Relaxed point defects in MgCdSi2As4 (I-4)

Each is one defect in a periodic cell, named by the atoms that it adds and removes. Nearby atoms may have rearranged, and its site needn't be the most stable one. Unless it was free, the lattice is the bulk crystal's, which may come from another functional.

One interstitial H atom (As24Cd6HMg6Si12, charge +1), relaxed in HSE06:
49
Lattice="-8.8478 2.9493 -5.3837 -2.9493 8.8478 5.3837 2.9493 8.8478 -5.3837" pbc="T T T"
Cd -5.87 8.829 -8.094
Si -2.841 11.714 -8.028
Cd -6.293 15.024 -7.781
As -7.362 7.126 -6.708
As -4.374 10.523 -6.713
As -7.411 12.987 -6.664
Si -5.786 5.925 -5.469
Mg -2.912 8.844 -5.369
Mg 2.88 8.837 -5.361
Mg -8.792 8.869 -5.426
Si -5.843 11.791 -5.388
As -6.955 4.282 -4.16
As -4.615 7.383 -4.058
As -7.111 10.302 -4.084
As -4.61 13.295 -4.078
As -7.12 16.182 -4.087
As 1.239 7.365 -4.038
As -1.227 10.311 -4.047
H -7.385 5.336 -3.144
Cd -2.904 5.883 -2.707
Si -5.882 8.845 -2.726
Si -0.009 8.831 -2.7
Cd -8.831 11.781 -2.725
Cd -2.929 11.808 -2.682
Si -5.854 14.746 -2.722
Cd -2.929 17.699 -2.648
As -7.298 13.474 -1.377
As -1.439 1.725 -1.301
As -4.408 4.206 -1.311
As -7.325 7.61 -1.317
As -1.45 7.595 -1.322
As -10.327 10.132 -1.296
As -4.431 10.084 -1.342
As -1.421 13.503 -1.319
As -4.427 15.983 -1.309
Si -2.94 2.954 0.012
Mg -5.87 5.904 0.007
Si -2.95 8.843 -0.014
Si -8.835 8.855 0
Mg -5.859 11.789 -0.017
Mg -0.019 11.779 0.029
Si -2.934 14.726 -0.007
As -1.742 4.557 1.256
As -4.211 7.385 1.327
As -7.543 10.317 1.308
As -1.705 10.321 1.322
As -4.169 13.226 1.317
Si -2.965 5.958 2.699
Si -2.928 11.781 2.687

One interstitial H atom (As24Cd6HMg6Si12, atomic moments summing to 0.5 μB), relaxed in HSE06:
49
Lattice="-8.8478 2.9493 -5.3837 -2.9493 8.8478 5.3837 2.9493 8.8478 -5.3837" pbc="T T T"
Mg -5.839 11.793 -10.701
Si -2.967 11.814 -8.054
Cd -5.919 14.77 -8.062
Cd -5.963 8.804 -7.971
As -7.475 6.952 -6.871
As -4.43 10.564 -6.695
As -7.41 13.076 -6.667
Mg -8.76 8.736 -5.475
Si -5.943 5.938 -5.422
Mg -2.963 8.889 -5.362
Si -5.914 11.811 -5.371
Mg -2.95 14.77 -5.352
Si -5.889 17.707 -5.356
Si -0.026 11.82 -5.322
Mg -8.85 14.802 -5.344
As -4.695 7.436 -4.086
As -7.173 10.292 -4.081
As -4.667 13.313 -4.05
As -7.132 4.443 -4.032
As 1.264 7.435 -4.015
As -1.278 10.327 -4.009
As -7.151 16.235 -4.012
Cd -3.062 5.966 -2.665
Si -5.913 8.869 -2.696
Si -0.013 8.873 -2.668
Cd -8.835 11.809 -2.681
Cd -2.974 11.844 -2.652
Si -5.909 14.752 -2.671
As -4.458 4.201 -1.285
As -1.418 7.543 -1.323
As -7.35 7.616 -1.305
As -10.326 10.115 -1.295
As -4.418 10.073 -1.325
As -7.328 13.486 -1.268
As -1.447 13.543 -1.311
As -4.465 16.047 -1.327
As -1.474 1.691 -1.183
Si -2.912 8.801 -0.033
Si -2.916 14.861 -0.042
Mg -5.797 11.759 0.094
As -1.7 4.487 1.324
As -4.196 7.385 1.347
As -1.684 10.307 1.264
As -7.614 10.383 1.342
As -4.191 13.476 1.333
H -4.41 10.808 1.45
Si -3.334 11.544 2.367
Si -2.938 5.937 2.699
Cd -5.9 8.899 2.733

One interstitial H atom (As24Cd6HMg6Si12, charge -1), loosely relaxed in HSE06:
49
Lattice="-8.8478 2.9493 -5.3837 -2.9493 8.8478 5.3837 2.9493 8.8478 -5.3837" pbc="T T T"
Mg -5.832 11.821 -10.682
Cd -5.997 8.779 -7.948
As -7.527 6.945 -6.857
As -4.426 10.564 -6.705
As -7.406 13.078 -6.666
Si -5.953 5.95 -5.461
Mg -8.759 8.739 -5.476
Mg -2.96 8.891 -5.357
Si -5.906 11.809 -5.37
Si -5.89 17.717 -5.353
Si -0.015 11.814 -5.319
Mg -8.852 14.804 -5.338
As -4.691 7.42 -4.094
As -7.175 10.299 -4.075
As -4.665 13.323 -4.051
As -7.109 4.456 -4.029
As 1.289 7.447 -4.018
As -1.272 10.333 -3.995
As -7.149 16.245 -4.008
Si -5.901 2.975 -2.674
Cd -8.863 5.925 -2.683
Cd -3.007 5.941 -2.716
Si -5.906 8.863 -2.709
Si -0.002 8.864 -2.665
Cd -8.829 11.836 -2.682
Si -5.921 14.752 -2.664
Cd -2.97 11.856 -2.644
Cd -2.958 17.767 -2.609
As -4.436 4.21 -1.289
As -1.423 7.542 -1.328
As -7.348 7.622 -1.304
As -10.322 10.129 -1.293
As -4.412 10.066 -1.341
As -7.337 13.49 -1.273
As -1.449 13.561 -1.297
As -4.465 16.036 -1.315
As -1.472 1.678 -1.147
Mg -5.885 5.931 0.032
Si -2.904 8.809 -0.031
Mg -5.799 11.771 0.05
Si -2.921 14.859 0.002
As -4.229 13.412 1.238
As -1.703 4.497 1.335
As -1.686 10.319 1.272
As -7.599 10.385 1.339
As -4.198 7.404 1.361
H -4.444 10.724 1.472
Si -3.393 11.503 2.338
Si -2.94 5.947 2.706
